Relaxed crystal structures

CrO(OH) (Pmn21), relaxed in r2SCAN+rVV10:
{"group": "Pmn2_1", "cell": {"a": 2.931, "b": 4.328, "c": 4.864}, "sites": [["Cr", "2a", 0, 0.2349, 0], ["O", "2a", 0, 0.4876, 0.3541], ["O", "2a", 0, 0.0121, 0.6508], ["H", "2a", 0, 0.2962, 0.4816]]}

MnCrN2 (I-42d), relaxed in r2SCAN+rVV10:
{"group": "I-42d", "cell": {"a": 4.434, "c": 8.884}, "sites": [["Mn", "4a", 0, 0, 0], ["Cr", "4b", 0, 0, 0.5], ["N", "8d", 0.2766, 0.25, 0.125]]}

MgCrN2 (I-42d), relaxed in r2SCAN+rVV10:
{"group": "I-42d", "cell": {"a": 4.581, "c": 8.839}, "sites": [["Mg", "4a", 0, 0, 0], ["Cr", "4b", 0, 0, 0.5], ["N", "8d", 0.2936, 0.25, 0.125]]}

LiCrS2 (Fd-3m), relaxed in r2SCAN+rVV10:
{"group": "Fd-3m", "origin": 2, "cell": {"a": 9.99}, "sites": [["Li", "16c", 0, 0, 0], ["Cr", "16d", 0.5, 0.5, 0.5], ["S", "32e", 0.2578, 0.2578, 0.2578]]}

NaCrS2 (Fd-3m), relaxed in r2SCAN+rVV10:
{"group": "Fd-3m", "origin": 2, "cell": {"a": 10.35}, "sites": [["Na", "16c", 0, 0, 0], ["Cr", "16d", 0.5, 0.5, 0.5], ["S", "32e", 0.2642, 0.2642, 0.2642]]}

AgCrS2 (Fd-3m), relaxed in r2SCAN+rVV10:
{"group": "Fd-3m", "origin": 2, "cell": {"a": 10.294}, "sites": [["Ag", "16c", 0, 0, 0], ["Cr", "16d", 0.5, 0.5, 0.5], ["S", "32e", 0.2626, 0.2626, 0.2626]]}

CuCrS2 (R3m), relaxed in r2SCAN+rVV10:
{"group": "R3m", "cell": {"a": 3.495, "c": 18.308}, "sites": [["Cr", "3a", 0, 0, 0], ["Cu", "3a", 0, 0, 0.1465], ["S", "3a", 0, 0, 0.2656], ["S", "3a", 0, 0, 0.746]]}
